Relaxed structures: P4/nmm ThOTe(001) on F-43m YNiSb(100)

5 cells of ThOTe(001) on 4 of YNiSb(100), with [2-10] along [01-1]; the film is strained by −3.4% and −3.4% in the plane and +7.2% along its normal. The learned potential PET-MAD placed the film on the substrate, for up to three pairs of terminations. DFT then relaxed up to 6 Å on each side of the interface, with the rest of the substrate held and the rest of the film rigid, and the same atoms of each slab alone.

The interface (28 Ni, 30 O, 28 Sb, 30 Te, 30 Th and 28 Y atoms), relaxed in r2SCAN+rVV10:
174
Lattice="0 8.9265 0 -8.9265 0 0 0 0 60.48" pbc="T T F"
Ni -6.694 0.003 7.512
Ni -2.23 4.466 7.512
Sb -6.697 2.225 8.646
Sb -2.235 2.242 8.648
Sb -6.698 6.705 8.648
Sb -2.234 6.688 8.646
Y -4.38 0.003 8.694
Y -0.087 0.003 8.694
Y -8.843 4.466 8.694
Y -4.55 4.467 8.694
Ni -4.463 2.234 10.264
Ni 0 2.235 10.264
Ni -4.463 6.698 10.264
Ni 0 6.698 10.264
Sb -4.457 -0.001 11.828
Sb -0.01 0.001 11.828
Y -6.695 2.225 11.825
Y -2.234 2.239 11.826
Sb -8.921 4.463 11.828
Sb -4.474 4.464 11.828
Y -6.697 6.702 11.826
Y -2.232 6.688 11.825
Ni -6.695 0 13.393
Ni -2.232 0 13.393
Ni -6.695 4.463 13.393
Ni -2.232 4.463 13.393
Y -4.463 0 14.971
Y 0 0 14.971
Sb -6.695 2.232 14.971
Sb -2.232 2.232 14.971
Y -4.463 4.463 14.971
Y 0 4.463 14.971
Sb -6.695 6.695 14.971
Sb -2.232 6.695 14.971
Ni -4.463 2.232 16.549
Ni 0 2.232 16.549
Ni -4.463 6.695 16.549
Ni 0 6.695 16.549
Sb -4.463 0 18.127
Sb 0 0 18.127
Y -6.695 2.232 18.127
Y -2.232 2.232 18.127
Sb -4.463 4.463 18.127
Sb 0 4.463 18.127
Y -6.695 6.695 18.127
Y -2.232 6.695 18.127
Ni -6.695 0 19.705
Ni -2.232 0 19.705
Ni -6.695 4.463 19.705
Ni -2.232 4.463 19.705
Y -4.463 0 21.283
Y 0 0 21.283
Sb -6.695 2.232 21.283
Sb -2.232 2.232 21.283
Y -4.463 4.463 21.283
Y 0 4.463 21.283
Sb -6.695 6.695 21.283
Sb -2.232 6.695 21.283
Ni -4.463 2.232 22.861
Ni 0 2.232 22.861
Ni -4.463 6.695 22.861
Ni 0 6.695 22.861
Y -6.706 2.245 24.42
Y -2.221 2.216 24.42
Y -6.675 6.703 24.403
Y -2.251 6.684 24.403
Sb -4.467 0.022 24.483
Sb -4.459 4.439 24.483
Sb -8.925 4.483 24.457
Sb -0.002 8.905 24.457
Ni -6.687 0.021 26.027
Ni -2.239 4.439 26.027
Ni -6.675 4.492 26.036
Ni -2.252 8.894 26.036
Sb -2.093 2.191 27.532
Sb -6.834 2.268 27.532
Sb -2.36 6.619 27.494
Sb -6.567 6.766 27.494
Y -8.91 4.631 27.645
Y -0.017 8.753 27.645
Y -4.458 0.217 27.755
Y -4.469 4.242 27.755
Ni 0 2.228 29.147
Ni -4.464 6.692 29.152
Te -8.056 0.378 30.648
Te -4.464 2.227 30.636
Te -0.873 4.077 30.648
Te -6.206 5.727 30.71
Te -2.723 7.654 30.712
Th -1.785 1.354 32.297
Th -7.144 3.1 32.296
Th -3.586 4.904 32.298
Th -5.343 8.476 32.298
Th -0.001 6.69 32.358
O -3.574 0.466 33.641
O -6.263 1.325 33.61
O -0.001 2.227 33.594
O -2.666 3.129 33.61
O -5.354 3.988 33.641
O -8.024 4.904 33.63
O -1.778 5.794 33.619
O -4.464 6.69 33.629
O -7.151 7.587 33.619
O -0.904 8.477 33.63
Th -8.034 0.442 34.983
Th -4.465 2.227 34.969
Th -0.895 4.011 34.983
Th -6.243 5.79 34.974
Th -2.686 7.59 34.974
Te -1.786 1.334 36.552
Te -7.142 3.119 36.552
Te -3.571 4.905 36.552
Te -0.001 6.69 36.552
Te -5.357 8.475 36.552
Te -8.039 0.443 38.94
Te -4.468 2.228 38.94
Te -0.898 4.013 38.94
Te -6.253 5.798 38.94
Te -2.683 7.584 38.94
Th -1.79 1.333 40.526
Th -7.146 3.119 40.526
Th -3.576 4.904 40.526
Th -0.005 6.689 40.526
Th -5.361 8.475 40.526
O -3.574 0.439 41.858
O -6.25 1.336 41.854
O -0.003 2.225 41.858
O -2.679 3.121 41.854
O -5.359 4.01 41.858
O -8.035 4.907 41.854
O -1.788 5.795 41.858
O -4.464 6.692 41.854
O -7.144 7.58 41.858
O -0.894 8.477 41.854
Th -8.035 0.442 43.187
Th -4.464 2.227 43.187
Th -0.893 4.013 43.187
Th -6.249 5.798 43.187
Th -2.679 7.583 43.187
Te -1.786 1.334 44.772
Te -7.142 3.119 44.772
Te -3.571 4.905 44.772
Te -0.001 6.69 44.772
Te -5.357 8.475 44.772
Te -8.039 0.443 47.159
Te -4.468 2.228 47.159
Te -0.898 4.013 47.159
Te -6.253 5.798 47.159
Te -2.683 7.584 47.159
Th -1.794 1.333 48.749
Th -7.149 3.119 48.749
Th -3.579 4.904 48.749
Th -0.008 6.689 48.749
Th -5.364 8.474 48.749
O -3.572 0.44 50.072
O -6.25 1.333 50.07
O -0.001 2.225 50.072
O -2.68 3.118 50.07
O -5.357 4.01 50.072
O -8.036 4.904 50.07
O -1.787 5.796 50.072
O -4.465 6.689 50.07
O -7.143 7.581 50.072
O -0.895 8.474 50.07
Th -8.04 0.438 51.39
Th -4.469 2.224 51.39
Th -0.898 4.009 51.39
Th -6.254 5.794 51.39
Th -2.684 7.58 51.39
Te -1.788 1.331 53
Te -7.144 3.116 53
Te -3.574 4.901 53
Te -0.003 6.686 53
Te -5.359 8.472 53

The strained slab of P4/nmm ThOTe(001) alone (30 O, 30 Te and 30 Th atoms), relaxed in r2SCAN+rVV10:
90
Lattice="0 8.9265 0 -8.9265 0 0 0 0 35.84" pbc="T T F"
Te -8.034 0.44 6.71
Te -4.464 2.226 6.711
Te -0.893 4.011 6.71
Te -6.249 5.796 6.71
Te -2.678 7.581 6.71
Th -1.786 1.333 8.362
Th -7.142 3.119 8.362
Th -3.572 4.904 8.362
Th -0.001 6.689 8.362
Th -5.357 8.474 8.363
O -3.57 0.44 9.693
O -6.248 1.333 9.693
O 0.001 2.225 9.693
O -2.678 3.118 9.693
O -5.355 4.01 9.693
O -8.033 4.904 9.693
O -1.785 5.796 9.693
O -4.463 6.689 9.693
O -7.141 7.581 9.693
O -0.892 8.474 9.693
Th -8.034 0.44 11.027
Th -4.464 2.226 11.027
Th -0.893 4.011 11.026
Th -6.249 5.796 11.027
Th -2.679 7.581 11.027
Te -1.785 1.333 12.618
Te -7.141 3.118 12.618
Te -3.571 4.904 12.618
Te 0 6.689 12.618
Te -5.356 8.474 12.618
Te -8.038 0.441 15.006
Te -4.467 2.227 15.006
Te -0.897 4.012 15.006
Te -6.253 5.797 15.006
Te -2.682 7.583 15.006
Th -1.79 1.332 16.592
Th -7.146 3.118 16.592
Th -3.575 4.903 16.592
Th -0.004 6.688 16.592
Th -5.36 8.473 16.592
O -3.573 0.438 17.924
O -6.249 1.335 17.92
O -0.002 2.224 17.924
O -2.678 3.12 17.92
O -5.358 4.009 17.924
O -8.034 4.905 17.92
O -1.788 5.794 17.924
O -4.463 6.691 17.92
O -7.144 7.579 17.924
O -0.893 8.476 17.92
Th -8.034 0.441 19.253
Th -4.463 2.226 19.253
Th -0.893 4.011 19.253
Th -6.248 5.797 19.253
Th -2.678 7.582 19.253
Te -1.785 1.333 20.838
Te -7.141 3.118 20.838
Te -3.571 4.904 20.838
Te 0 6.689 20.838
Te -5.356 8.474 20.838
Te -8.038 0.441 23.225
Te -4.467 2.227 23.225
Te -0.897 4.012 23.225
Te -6.253 5.797 23.225
Te -2.682 7.583 23.225
Th -1.793 1.332 24.815
Th -7.149 3.117 24.815
Th -3.578 4.903 24.815
Th -0.007 6.688 24.815
Th -5.363 8.473 24.815
O -3.571 0.439 26.138
O -6.25 1.332 26.136
O 0 2.224 26.138
O -2.679 3.117 26.136
O -5.356 4.009 26.138
O -8.035 4.902 26.136
O -1.786 5.794 26.138
O -4.464 6.688 26.136
O -7.142 7.58 26.138
O -0.894 8.473 26.136
Th -8.039 0.437 27.456
Th -4.468 2.223 27.456
Th -0.897 4.008 27.456
Th -6.253 5.793 27.456
Th -2.683 7.578 27.456
Te -1.787 1.329 29.066
Te -7.143 3.115 29.066
Te -3.573 4.9 29.066
Te -0.002 6.685 29.066
Te -5.358 8.471 29.066
